Relaxed structures from a DFT study of the C54 TiSi2(001) / rock-salt TiN(001) junction

They can include metastable forms and reference structures, such as a clean host or a free molecule. Learned potentials proposed many of the starting structures, and made any amorphous part.

The stack (75 N, 72 Si and 111 Ti atoms), relaxed in r2SCAN under constraints:
258
Lattice="12.4549 0 0 6.0339 10.9172 0 0 0 33" pbc="T T F"
Ti 6.227 0 6.505
Si 8.921 0.524 6.5
Si 11.513 1.035 6.5
Ti 1.752 1.56 6.505
Si 4.445 2.084 6.5
Si 7.038 2.595 6.5
Ti 9.731 3.119 6.505
Si 12.424 3.643 6.5
Si 2.562 4.155 6.5
Ti 5.255 4.679 6.505
Si 7.948 5.203 6.5
Si 10.541 5.714 6.5
Ti 13.234 6.238 6.505
Si 15.927 6.763 6.5
Si 6.065 7.274 6.5
Ti 8.758 7.798 6.505
Si 11.451 8.322 6.5
Si 14.044 8.833 6.5
Ti 16.737 9.358 6.505
Si 6.975 9.882 6.5
Si 9.568 10.393 6.5
Ti 0 0 8.627
Si 2.693 0.524 8.632
Si 5.286 1.035 8.632
Ti 7.979 1.56 8.627
Si 10.672 2.084 8.632
Si 13.265 2.595 8.632
Ti 3.503 3.119 8.627
Si 6.196 3.643 8.632
Si 8.789 4.155 8.632
Ti 11.482 4.679 8.627
Si 14.175 5.203 8.632
Si 4.313 5.714 8.632
Ti 7.006 6.238 8.627
Si 9.7 6.763 8.632
Si 12.292 7.274 8.632
Ti 14.986 7.798 8.627
Si 5.224 8.322 8.632
Si 7.817 8.833 8.632
Ti 10.51 9.358 8.627
Si 13.203 9.882 8.632
Si 15.796 10.393 8.632
Si 3.103 1.785 10.723
Si 6.535 4.932 10.714
Si 11.94 6.016 10.739
Si 10.983 10.686 10.711
Si 7.541 0.253 10.785
Ti 10.269 0.76 10.841
Si 12.952 1.27 10.797
Ti 5.754 2.35 10.835
Si 8.486 2.836 10.795
Si 11.018 3.391 10.772
Ti 13.711 3.91 10.776
Si 3.94 4.415 10.843
Ti 9.227 5.455 10.788
Si 14.501 6.462 10.834
Ti 4.733 7.033 10.81
Si 7.406 7.569 10.822
Si 9.993 8.088 10.794
Ti 12.781 8.557 10.773
Si 15.461 9.135 10.776
Ti 8.286 10.136 10.798
Si 5.593 9.607 10.901
Si 2.176 2.683 12.727
Si 11.623 9.516 12.711
Ti 7.489 4.024 12.84
Si 5.595 5.805 12.797
Si 8.446 6.628 12.843
Ti 4.084 0.761 12.86
Ti 11.982 2.412 12.881
Si 12.641 5.023 12.872
Ti 10.991 7.031 12.888
Si 16.124 8.102 12.93
Si 1.31 0.18 12.951
Si 6.817 1.405 12.96
Si 9.328 1.734 12.957
Si 10.092 4.384 12.983
Si 13.642 7.539 13.024
Ti 14.454 10.148 12.953
Si 4.882 3.276 13.12
Ti 15.425 5.404 13.093
Ti 6.488 8.496 13.119
Si 9.16 9.19 13.09
Si 17.199 10.577 13.154
Si 7.081 6.169 14.664
Si 12.179 10.691 14.668
Si 4.584 6.941 14.781
Si 2.594 1.078 14.872
Si 10.265 2.686 14.9
Si 6.813 2.944 14.932
Si 3.151 3.458 14.937
Si 13.369 4.168 14.949
Si 11.387 8.421 14.945
Si 10.584 5.686 14.959
Si 13.942 8.885 15.104
Si 12.584 2.044 15.239
Ti 8.91 7.75 15.325
Ti 16.487 9.206 15.394
Ti 8.23 1.061 15.513
Ti 5.233 4.715 15.491
Ti 12.855 6.523 15.476
Ti 6.724 10.602 15.51
Ti 8.614 4.397 15.635
Ti 4.824 1.728 15.661
Si 9.877 10.149 15.839
Si 15.239 5.706 15.964
Si 6.433 8.182 15.955
Si 10.751 0.594 16.063
Ti 4.608 6.883 17.514
N 7.886 1.321 17.623
Ti 6.761 3.128 17.568
N 8.604 4.322 17.629
N 5.614 4.956 17.593
Ti 10.513 5.439 17.632
Ti 7.507 6.129 17.598
N 12.397 6.48 17.596
N 9.363 7.264 17.603
N 16.055 8.702 17.632
Ti 6.05 0.204 17.734
N 4.887 2.008 17.67
Ti 9.745 2.545 17.725
Ti 3.759 3.823 17.723
Ti 13.321 4.57 17.741
Ti 14.218 7.678 17.685
Ti 11.276 8.235 17.703
N 10.143 10.074 17.687
N 7.178 10.84 17.689
Ti 2.93 1.022 17.753
Ti 12.641 1.783 17.813
N 1.962 2.81 17.788
N 11.529 3.607 17.798
N 15.241 5.734 17.793
N 6.428 7.944 17.81
Ti 8.274 9.064 17.772
N 13.08 9.362 17.786
Ti 14.905 10.392 17.785
N 10.751 0.699 17.865
Ti 17.839 9.769 17.867
Ti 7.843 1.384 19.742
Ti 4.923 2.094 19.737
N 6.755 3.196 19.745
Ti 8.585 4.308 19.705
Ti 5.669 5.008 19.689
N 7.524 6.106 19.748
Ti 12.317 6.479 19.732
Ti 9.372 7.204 19.74
N 5.985 0.281 19.791
N 3.058 1.008 19.818
N 9.662 2.495 19.805
Ti 11.495 3.578 19.84
N 3.846 3.91 19.804
N 13.371 4.659 19.817
N 10.445 5.401 19.771
Ti 15.249 5.752 19.801
N 4.62 6.826 19.78
N 14.158 7.556 19.808
Ti 6.452 7.898 19.842
N 11.232 8.284 19.787
Ti 16.011 8.636 19.794
N 8.305 9.012 19.834
Ti 10.161 10.096 19.794
N 14.929 10.476 19.838
Ti 7.234 10.836 19.82
Ti 10.733 0.67 19.881
N 12.589 1.763 19.871
Ti 1.996 2.845 19.864
Ti 13.079 9.373 19.85
N 17.841 9.75 19.888
Ti 5.978 0.299 21.922
N 10.737 0.66 21.945
Ti 3.067 1.014 21.927
N 7.821 1.386 21.899
Ti 12.602 1.753 21.945
N 4.913 2.106 21.897
Ti 9.651 2.493 21.928
N 1.99 2.839 21.945
Ti 6.752 3.203 21.927
N 11.518 3.575 21.937
Ti 3.851 3.922 21.924
N 8.597 4.297 21.887
Ti 13.367 4.669 21.926
N 5.688 5.014 21.88
Ti 10.444 5.397 21.92
N 15.226 5.744 21.911
Ti 7.538 6.093 21.924
N 12.299 6.476 21.901
N 9.379 7.2 21.895
Ti 14.151 7.563 21.933
N 6.464 7.917 21.925
Ti 11.232 8.284 21.905
N 15.998 8.649 21.916
Ti 8.32 9.013 21.92
N 13.075 9.382 21.934
Ti 5.39 9.741 21.937
N 10.165 10.11 21.909
Ti 14.914 10.477 21.931
N 7.245 10.841 21.932
Ti 4.616 6.822 21.952
N 5.975 0.289 24.031
Ti 10.743 0.652 24.031
N 3.056 1.016 24.031
Ti 7.824 1.38 24.031
N 12.592 1.744 24.031
Ti 4.905 2.108 24.031
N 9.673 2.472 24.031
Ti 1.986 2.836 24.031
N 6.754 3.2 24.031
Ti 11.522 3.564 24.031
N 3.835 3.928 24.031
Ti 8.603 4.292 24.031
N 13.371 4.655 24.031
Ti 5.684 5.019 24.031
N 10.452 5.383 24.031
Ti 15.22 5.747 24.031
N 7.533 6.111 24.031
Ti 12.3 6.475 24.031
N 4.614 6.839 24.031
Ti 9.381 7.203 24.031
N 14.149 7.567 24.031
Ti 6.462 7.931 24.031
N 11.23 8.295 24.031
Ti 15.998 8.658 24.031
N 8.311 9.022 24.031
Ti 13.079 9.386 24.031
N 5.392 9.75 24.031
Ti 10.16 10.114 24.031
N 14.928 10.478 24.031
Ti 7.241 10.842 24.031
Ti 5.975 0.289 26.142
N 10.743 0.652 26.142
Ti 3.056 1.016 26.142
N 7.824 1.38 26.142
Ti 12.592 1.744 26.142
N 4.905 2.108 26.142
Ti 9.673 2.472 26.142
N 1.986 2.836 26.142
Ti 6.754 3.2 26.142
N 11.522 3.564 26.142
Ti 3.835 3.928 26.142
N 8.603 4.292 26.142
Ti 13.371 4.655 26.142
N 5.684 5.019 26.142
Ti 10.452 5.383 26.142
N 15.22 5.747 26.142
Ti 7.533 6.111 26.142
N 12.3 6.475 26.142
Ti 4.614 6.839 26.142
N 9.381 7.203 26.142
Ti 14.149 7.567 26.142
N 6.462 7.931 26.142
Ti 11.23 8.295 26.142
N 15.998 8.658 26.142
Ti 8.311 9.022 26.142
N 13.079 9.386 26.142
Ti 5.392 9.75 26.142
N 10.16 10.114 26.142
Ti 14.928 10.478 26.142
N 7.241 10.842 26.142

The stack (74 N, 70 Si and 109 Ti atoms), relaxed in r2SCAN under constraints:
253
Lattice="12.4549 0 0 6.0339 10.9172 0 0 0 33" pbc="T T F"
Ti 6.227 0 6.505
Si 8.921 0.524 6.5
Si 11.513 1.035 6.5
Ti 1.752 1.56 6.505
Si 4.445 2.084 6.5
Si 7.038 2.595 6.5
Ti 9.731 3.119 6.505
Si 12.424 3.643 6.5
Si 2.562 4.155 6.5
Ti 5.255 4.679 6.505
Si 7.948 5.203 6.5
Si 10.541 5.714 6.5
Ti 13.234 6.238 6.505
Si 15.927 6.763 6.5
Si 6.065 7.274 6.5
Ti 8.758 7.798 6.505
Si 11.451 8.322 6.5
Si 14.044 8.833 6.5
Ti 16.737 9.358 6.505
Si 6.975 9.882 6.5
Si 9.568 10.393 6.5
Ti 0 0 8.627
Si 2.693 0.524 8.632
Si 5.286 1.035 8.632
Ti 7.979 1.56 8.627
Si 10.672 2.084 8.632
Si 13.265 2.595 8.632
Ti 3.503 3.119 8.627
Si 6.196 3.643 8.632
Si 8.789 4.155 8.632
Ti 11.482 4.679 8.627
Si 14.175 5.203 8.632
Si 4.313 5.714 8.632
Ti 7.006 6.238 8.627
Si 9.7 6.763 8.632
Si 12.292 7.274 8.632
Ti 14.986 7.798 8.627
Si 5.224 8.322 8.632
Si 7.817 8.833 8.632
Ti 10.51 9.358 8.627
Si 13.203 9.882 8.632
Si 15.796 10.393 8.632
Si 11.06 3.339 10.744
Si 10.016 8.055 10.743
Si 10.941 10.699 10.74
Si 7.528 0.251 10.792
Ti 10.248 0.757 10.845
Si 12.932 1.297 10.823
Si 3.053 1.794 10.751
Ti 5.756 2.346 10.834
Si 8.479 2.834 10.806
Ti 13.729 3.901 10.778
Si 4 4.415 10.757
Si 6.562 4.949 10.8
Ti 9.219 5.461 10.757
Si 11.94 5.972 10.754
Si 14.52 6.49 10.763
Ti 4.749 7.032 10.788
Si 7.429 7.563 10.835
Ti 12.743 8.569 10.76
Si 15.459 9.108 10.809
Ti 8.263 10.139 10.793
Si 5.568 9.625 10.902
Si 10.212 4.426 12.745
Si 2.411 2.946 12.786
Si 5.556 5.919 12.835
Si 11.721 9.577 12.759
Ti 4.017 0.779 12.926
Si 6.744 1.342 12.943
Si 9.288 1.719 12.938
Ti 7.532 3.883 12.943
Si 12.782 4.96 12.916
Ti 15.459 5.458 12.883
Si 8.438 6.518 12.909
Ti 10.993 7.019 12.857
Si 13.654 7.504 12.897
Si 9.218 9.045 12.899
Si 1.3 0.17 12.958
Ti 12.002 2.371 12.973
Si 4.812 3.422 13.03
Si 16.28 8.058 12.979
Ti 14.467 10.141 12.955
Ti 6.526 8.572 13.099
Si 17.196 10.641 13.192
Si 1.679 2.014 14.748
Si 6.887 6.452 14.661
Si 5.84 0.038 14.759
Si 10.061 3.021 14.756
Si 6.212 2.911 14.948
Si 10.45 5.601 14.873
Si 11.38 8.503 14.887
Si 9.047 10.325 14.888
Si 15.679 6.802 15.009
Si 13.888 8.731 14.953
Si 12.447 3.826 15.056
Si 2.511 4.357 15.15
Ti 12.866 6.373 15.201
Ti 8.071 1.422 15.347
Ti 16.365 9.248 15.325
Ti 5.059 4.96 15.369
Ti 8.973 7.719 15.391
Ti 6.521 10.826 15.392
Ti 8.246 4.604 15.671
Si 10.605 0.796 15.854
Si 6.328 8.319 15.973
N 5.356 5.111 17.424
N 12.241 6.651 17.444
N 9.337 7.522 17.439
N 1.02 0.136 17.524
N 7.726 1.524 17.489
Ti 12.485 1.998 17.545
Ti 6.483 3.318 17.51
N 8.458 4.421 17.549
Ti 10.355 5.676 17.536
Ti 4.341 6.934 17.494
N 15.899 8.866 17.509
Ti 8.315 9.37 17.529
Ti 5.818 0.453 17.586
Ti 2.901 1.239 17.602
N 4.691 2.242 17.58
Ti 9.574 2.686 17.578
N 11.349 3.778 17.642
Ti 3.548 4.033 17.639
Ti 13.249 4.783 17.592
Ti 14.051 7.771 17.562
Ti 11.198 8.539 17.579
N 12.968 9.587 17.631
N 10.072 10.352 17.605
Ti 14.737 10.579 17.63
N 10.601 0.848 17.717
N 1.807 2.985 17.653
N 15.044 5.934 17.691
Ti 17.679 9.989 17.695
Ti 5.561 5.234 19.496
Ti 9.192 7.402 19.506
Ti 1.037 0.086 19.622
Ti 7.696 1.595 19.597
N 6.601 3.403 19.627
Ti 8.409 4.551 19.556
N 10.288 5.601 19.622
Ti 12.159 6.655 19.616
N 4.495 7.017 19.619
N 11.091 8.482 19.641
Ti 15.908 8.831 19.628
N 8.166 9.21 19.623
N 5.839 0.488 19.655
Ti 10.607 0.868 19.707
N 2.903 1.203 19.655
N 12.442 1.938 19.667
Ti 4.776 2.318 19.666
N 9.506 2.687 19.664
Ti 1.807 3.03 19.715
Ti 11.33 3.752 19.669
N 3.69 4.116 19.69
N 13.213 4.853 19.686
Ti 15.112 5.95 19.692
N 7.381 6.32 19.685
N 14.012 7.757 19.666
Ti 6.351 8.064 19.724
Ti 12.938 9.58 19.702
N 17.712 9.926 19.714
Ti 10.019 10.291 19.685
N 14.786 10.666 19.673
N 5.539 5.212 21.744
Ti 10.291 5.598 21.748
N 9.234 7.4 21.742
Ti 8.178 9.205 21.744
N 1.065 0.119 21.764
Ti 5.838 0.495 21.768
N 10.59 0.854 21.79
Ti 2.908 1.203 21.778
N 7.673 1.58 21.753
Ti 12.455 1.947 21.807
N 4.757 2.3 21.778
Ti 9.505 2.683 21.785
N 1.838 3.029 21.797
Ti 6.602 3.412 21.762
N 11.367 3.769 21.777
Ti 3.692 4.117 21.772
N 8.452 4.492 21.751
Ti 13.209 4.858 21.781
N 15.066 5.938 21.793
Ti 7.394 6.292 21.806
N 12.151 6.672 21.76
Ti 4.478 7.016 21.757
Ti 14 7.759 21.785
N 6.318 8.122 21.759
Ti 11.085 8.484 21.751
N 15.854 8.844 21.765
N 12.93 9.579 21.788
Ti 17.704 9.947 21.767
N 10.02 10.31 21.782
Ti 14.769 10.663 21.783
Ti 1.059 0.121 23.886
N 5.827 0.484 23.886
Ti 10.595 0.848 23.886
N 2.908 1.212 23.886
Ti 7.676 1.576 23.886
N 12.444 1.94 23.886
Ti 4.757 2.304 23.886
N 9.524 2.668 23.886
Ti 1.837 3.032 23.886
N 6.605 3.396 23.886
Ti 11.373 3.76 23.886
N 3.686 4.123 23.886
Ti 8.454 4.487 23.886
N 13.222 4.851 23.886
Ti 5.535 5.215 23.886
N 10.303 5.579 23.886
Ti 15.071 5.943 23.886
N 7.384 6.307 23.886
Ti 12.152 6.671 23.886
N 4.465 7.035 23.886
Ti 9.233 7.399 23.886
N 14.001 7.763 23.886
Ti 6.314 8.126 23.886
N 11.082 8.49 23.886
Ti 15.85 8.854 23.886
N 8.163 9.218 23.886
Ti 12.931 9.582 23.886
N 17.699 9.946 23.886
Ti 10.012 10.31 23.886
N 14.78 10.674 23.886
N 1.059 0.121 25.997
Ti 5.827 0.484 25.997
N 10.595 0.848 25.997
Ti 2.908 1.212 25.997
N 7.676 1.576 25.997
Ti 12.444 1.94 25.997
N 4.757 2.304 25.997
Ti 9.524 2.668 25.997
N 1.837 3.032 25.997
Ti 6.605 3.396 25.997
N 11.373 3.76 25.997
Ti 3.686 4.123 25.997
N 8.454 4.487 25.997
Ti 13.222 4.851 25.997
N 5.535 5.215 25.997
Ti 10.303 5.579 25.997
N 15.071 5.943 25.997
Ti 7.384 6.307 25.997
N 12.152 6.671 25.997
Ti 4.465 7.035 25.997
N 9.233 7.399 25.997
Ti 14.001 7.763 25.997
N 6.314 8.126 25.997
Ti 11.082 8.49 25.997
N 15.85 8.854 25.997
Ti 8.163 9.218 25.997
N 12.931 9.582 25.997
Ti 17.699 9.946 25.997
N 10.012 10.31 25.997
Ti 14.78 10.674 25.997

One of the parted halves (70 Si and 35 Ti atoms), relaxed in r2SCAN with the first 42 atoms held:
105
Lattice="12.4549 0 0 6.0339 10.9172 0 0 0 33" pbc="T T F"
Ti 6.227 0 6.505
Si 8.921 0.524 6.5
Si 11.513 1.035 6.5
Ti 1.752 1.56 6.505
Si 4.445 2.084 6.5
Si 7.038 2.595 6.5
Ti 9.731 3.119 6.505
Si 12.424 3.643 6.5
Si 2.562 4.155 6.5
Ti 5.255 4.679 6.505
Si 7.948 5.203 6.5
Si 10.541 5.714 6.5
Ti 13.234 6.238 6.505
Si 15.927 6.763 6.5
Si 6.065 7.274 6.5
Ti 8.758 7.798 6.505
Si 11.451 8.322 6.5
Si 14.044 8.833 6.5
Ti 16.737 9.358 6.505
Si 6.975 9.882 6.5
Si 9.568 10.393 6.5
Ti 0 0 8.627
Si 2.693 0.524 8.632
Si 5.286 1.035 8.632
Ti 7.979 1.56 8.627
Si 10.672 2.084 8.632
Si 13.265 2.595 8.632
Ti 3.503 3.119 8.627
Si 6.196 3.643 8.632
Si 8.789 4.155 8.632
Ti 11.482 4.679 8.627
Si 14.175 5.203 8.632
Si 4.313 5.714 8.632
Ti 7.006 6.238 8.627
Si 9.7 6.763 8.632
Si 12.292 7.274 8.632
Ti 14.986 7.798 8.627
Si 5.224 8.322 8.632
Si 7.817 8.833 8.632
Ti 10.51 9.358 8.627
Si 13.203 9.882 8.632
Si 15.796 10.393 8.632
Si 7.525 0.25 10.762
Ti 10.212 0.774 10.778
Si 12.895 1.326 10.792
Si 3.019 1.824 10.76
Ti 5.738 2.33 10.775
Si 8.451 2.869 10.799
Si 11.011 3.369 10.798
Ti 13.723 3.909 10.775
Si 3.987 4.415 10.76
Si 6.566 4.913 10.792
Ti 9.25 5.464 10.777
Si 11.936 5.988 10.762
Si 14.52 6.498 10.761
Ti 4.773 7.005 10.777
Si 7.459 7.555 10.788
Si 10.028 8.064 10.768
Ti 12.748 8.578 10.778
Si 15.468 9.092 10.768
Si 5.582 9.601 10.788
Ti 8.268 10.15 10.776
Si 10.975 10.657 10.762
Si 1.292 0.289 12.906
Ti 3.978 0.786 12.865
Si 6.677 1.253 12.892
Si 9.275 1.778 12.927
Si 2.216 2.898 12.909
Si 4.789 3.341 12.908
Si 10.187 4.46 12.927
Si 12.784 4.984 12.892
Ti 3.029 5.453 12.864
Si 5.715 5.95 12.906
Si 8.313 6.522 12.906
Ti 10.986 7.032 12.884
Si 13.71 7.554 12.906
Si 16.275 8.012 12.914
Si 9.22 9.145 12.914
Si 11.786 9.602 12.907
Ti 14.511 10.124 12.884
Si 17.184 10.635 12.907
Ti 11.953 2.351 12.988
Ti 7.509 3.887 12.988
Ti 6.52 8.578 12.973
Ti 1.702 1.657 15.04
Si 7.005 2.393 15.03
Ti 9.731 3.119 15.009
Si 12.458 3.845 15.031
Ti 5.305 4.583 15.04
Ti 8.739 7.89 15.04
Si 11.457 8.272 15.045
Si 14.037 8.884 15.044
Ti 16.756 9.266 15.04
Si 8.887 0.488 15.089
Si 11.44 0.855 15.063
Si 4.429 1.99 15.068
Si 2.578 4.252 15.07
Si 8.021 5.387 15.061
Si 10.575 5.75 15.09
Ti 13.264 6.3 15.073
Si 15.955 6.626 15.084
Si 6.027 7.105 15.057
Si 7.011 10.053 15.057
Si 9.54 10.527 15.082
Ti 12.231 10.857 15.074

One of the parted halves (70 Si and 35 Ti atoms, net moment 0.6 μB), relaxed in r2SCAN with the first 42 atoms held:
105
Lattice="12.4549 0 0 6.0339 10.9172 0 0 0 33" pbc="T T F"
Ti 6.227 0 6.505
Si 8.921 0.524 6.5
Si 11.513 1.035 6.5
Ti 1.752 1.56 6.505
Si 4.445 2.084 6.5
Si 7.038 2.595 6.5
Ti 9.731 3.119 6.505
Si 12.424 3.643 6.5
Si 2.562 4.155 6.5
Ti 5.255 4.679 6.505
Si 7.948 5.203 6.5
Si 10.541 5.714 6.5
Ti 13.234 6.238 6.505
Si 15.927 6.763 6.5
Si 6.065 7.274 6.5
Ti 8.758 7.798 6.505
Si 11.451 8.322 6.5
Si 14.044 8.833 6.5
Ti 16.737 9.358 6.505
Si 6.975 9.882 6.5
Si 9.568 10.393 6.5
Ti 0 0 8.627
Si 2.693 0.524 8.632
Si 5.286 1.035 8.632
Ti 7.979 1.56 8.627
Si 10.672 2.084 8.632
Si 13.265 2.595 8.632
Ti 3.503 3.119 8.627
Si 6.196 3.643 8.632
Si 8.789 4.155 8.632
Ti 11.482 4.679 8.627
Si 14.175 5.203 8.632
Si 4.313 5.714 8.632
Ti 7.006 6.238 8.627
Si 9.7 6.763 8.632
Si 12.292 7.274 8.632
Ti 14.986 7.798 8.627
Si 5.224 8.322 8.632
Si 7.817 8.833 8.632
Ti 10.51 9.358 8.627
Si 13.203 9.882 8.632
Si 15.796 10.393 8.632
Si 7.524 0.251 10.762
Ti 10.211 0.775 10.778
Si 12.895 1.326 10.792
Si 3.017 1.824 10.76
Ti 5.737 2.33 10.776
Si 8.449 2.871 10.799
Si 11.01 3.369 10.798
Ti 13.722 3.909 10.775
Si 3.987 4.414 10.76
Si 6.565 4.913 10.792
Ti 9.25 5.464 10.777
Si 11.937 5.988 10.761
Si 14.518 6.498 10.761
Ti 4.77 7.006 10.777
Si 7.456 7.554 10.787
Si 10.027 8.065 10.768
Ti 12.746 8.579 10.779
Si 15.465 9.092 10.769
Si 5.581 9.6 10.787
Ti 8.267 10.15 10.776
Si 10.973 10.658 10.762
Si 1.29 0.286 12.907
Ti 3.977 0.787 12.865
Si 6.675 1.254 12.893
Si 9.273 1.78 12.928
Si 2.215 2.898 12.909
Si 4.789 3.342 12.909
Si 10.187 4.463 12.928
Si 12.783 4.984 12.892
Ti 3.029 5.453 12.864
Si 5.715 5.952 12.905
Si 8.313 6.524 12.906
Ti 10.986 7.033 12.882
Si 13.71 7.553 12.906
Si 16.273 8.014 12.915
Si 9.22 9.143 12.914
Si 11.784 9.605 12.909
Ti 14.508 10.125 12.885
Si 17.18 10.633 12.906
Ti 11.953 2.351 12.987
Ti 7.507 3.889 12.988
Ti 6.519 8.578 12.972
Ti 1.699 1.655 15.041
Si 7.002 2.395 15.03
Ti 9.729 3.122 15.01
Si 12.458 3.843 15.03
Ti 5.306 4.585 15.041
Ti 8.741 7.889 15.043
Si 11.46 8.27 15.044
Si 14.032 8.883 15.043
Ti 16.752 9.269 15.044
Si 8.885 0.491 15.091
Si 11.442 0.852 15.059
Si 4.422 1.991 15.07
Si 2.582 4.25 15.069
Si 8.02 5.388 15.059
Si 10.577 5.757 15.09
Ti 13.266 6.298 15.073
Si 15.957 6.629 15.082
Si 6.03 7.105 15.058
Si 7.011 10.049 15.059
Si 9.536 10.529 15.082
Ti 12.227 10.86 15.078

One of the parted halves (75 N and 75 Ti atoms), relaxed in r2SCAN with the first 60 atoms held:
150
Lattice="12.4549 0 0 6.0339 10.9172 0 0 0 33" pbc="T T F"
Ti 8.34 0.097 23.903
N 0.653 0.461 23.903
Ti 5.421 0.824 23.903
N 10.188 1.188 23.903
Ti 2.501 1.552 23.903
N 7.269 1.916 23.903
Ti 12.037 2.28 23.903
N 4.35 2.644 23.903
Ti 9.118 3.008 23.903
N 13.886 3.372 23.903
Ti 6.199 3.736 23.903
N 10.967 4.1 23.903
Ti 3.28 4.464 23.903
N 8.048 4.827 23.903
Ti 12.816 5.191 23.903
N 5.129 5.555 23.903
Ti 9.897 5.919 23.903
N 14.665 6.283 23.903
Ti 6.978 6.647 23.903
N 11.746 7.011 23.903
Ti 16.514 7.375 23.903
N 8.827 7.739 23.903
Ti 13.595 8.103 23.903
N 5.908 8.467 23.903
Ti 10.676 8.83 23.903
N 15.444 9.194 23.903
Ti 7.757 9.558 23.903
N 12.525 9.922 23.903
Ti 17.293 10.286 23.903
N 9.606 10.65 23.903
N 8.34 0.097 26.014
Ti 0.653 0.461 26.014
N 5.421 0.824 26.014
Ti 10.188 1.188 26.014
N 2.501 1.552 26.014
Ti 7.269 1.916 26.014
N 12.037 2.28 26.014
Ti 4.35 2.644 26.014
N 9.118 3.008 26.014
Ti 13.886 3.372 26.014
N 6.199 3.736 26.014
Ti 10.967 4.1 26.014
N 3.28 4.464 26.014
Ti 8.048 4.827 26.014
N 12.816 5.191 26.014
Ti 5.129 5.555 26.014
N 9.897 5.919 26.014
Ti 14.665 6.283 26.014
N 6.978 6.647 26.014
Ti 11.746 7.011 26.014
N 16.514 7.375 26.014
Ti 8.827 7.739 26.014
N 13.595 8.103 26.014
Ti 5.908 8.467 26.014
N 10.676 8.83 26.014
Ti 15.444 9.194 26.014
N 7.757 9.558 26.014
Ti 12.525 9.922 26.014
N 17.293 10.286 26.014
Ti 9.606 10.65 26.014
N 8.34 0.096 17.52
N 5.421 0.824 17.52
N 2.502 1.552 17.52
N 12.038 2.279 17.519
N 9.119 3.007 17.519
N 6.2 3.735 17.52
N 3.281 4.463 17.52
N 12.817 5.191 17.52
N 9.898 5.918 17.52
N 6.979 6.646 17.52
N 16.514 7.374 17.52
N 13.595 8.102 17.52
N 10.676 8.83 17.52
N 7.758 9.557 17.519
N 17.293 10.285 17.519
Ti 0.653 0.46 17.686
Ti 10.189 1.187 17.686
Ti 7.27 1.915 17.686
Ti 4.351 2.643 17.686
Ti 13.887 3.371 17.686
Ti 10.968 4.099 17.686
Ti 8.049 4.827 17.686
Ti 5.13 5.554 17.686
Ti 14.666 6.283 17.686
Ti 11.747 7.01 17.686
Ti 8.828 7.738 17.686
Ti 5.909 8.465 17.686
Ti 15.444 9.194 17.686
Ti 12.525 9.921 17.686
Ti 9.606 10.649 17.686
Ti 8.34 0.096 19.683
N 0.653 0.46 19.673
Ti 5.421 0.824 19.683
N 10.189 1.188 19.673
Ti 2.502 1.552 19.683
N 7.27 1.916 19.673
Ti 12.038 2.28 19.683
N 4.351 2.644 19.673
Ti 9.119 3.007 19.683
N 13.887 3.371 19.673
Ti 6.2 3.735 19.683
N 10.968 4.099 19.673
Ti 3.28 4.463 19.684
N 8.049 4.827 19.673
Ti 12.817 5.191 19.683
N 5.129 5.555 19.673
Ti 9.897 5.919 19.683
N 14.665 6.283 19.673
Ti 6.979 6.647 19.683
N 11.746 7.01 19.673
Ti 16.514 7.374 19.683
N 8.827 7.738 19.673
Ti 13.595 8.102 19.683
N 5.908 8.466 19.673
Ti 10.676 8.83 19.683
N 15.444 9.194 19.673
Ti 7.757 9.558 19.683
N 12.525 9.922 19.673
Ti 17.293 10.285 19.683
N 9.606 10.65 19.673
N 8.34 0.096 21.797
Ti 0.653 0.46 21.77
N 5.421 0.824 21.797
Ti 10.189 1.189 21.77
N 2.502 1.552 21.798
Ti 7.27 1.916 21.77
N 12.038 2.28 21.798
Ti 4.35 2.644 21.77
N 9.119 3.008 21.797
Ti 13.886 3.371 21.77
N 6.2 3.736 21.797
Ti 10.967 4.099 21.77
N 3.28 4.463 21.798
Ti 8.048 4.827 21.77
N 12.816 5.191 21.798
Ti 5.13 5.555 21.77
N 9.897 5.919 21.798
Ti 14.665 6.283 21.77
N 6.978 6.647 21.797
Ti 11.746 7.011 21.77
N 16.514 7.375 21.798
Ti 8.827 7.739 21.77
N 13.595 8.102 21.797
Ti 5.908 8.466 21.77
N 10.676 8.83 21.797
Ti 15.444 9.194 21.77
N 7.757 9.558 21.798
Ti 12.525 9.922 21.77
N 17.293 10.286 21.797
Ti 9.606 10.65 21.77
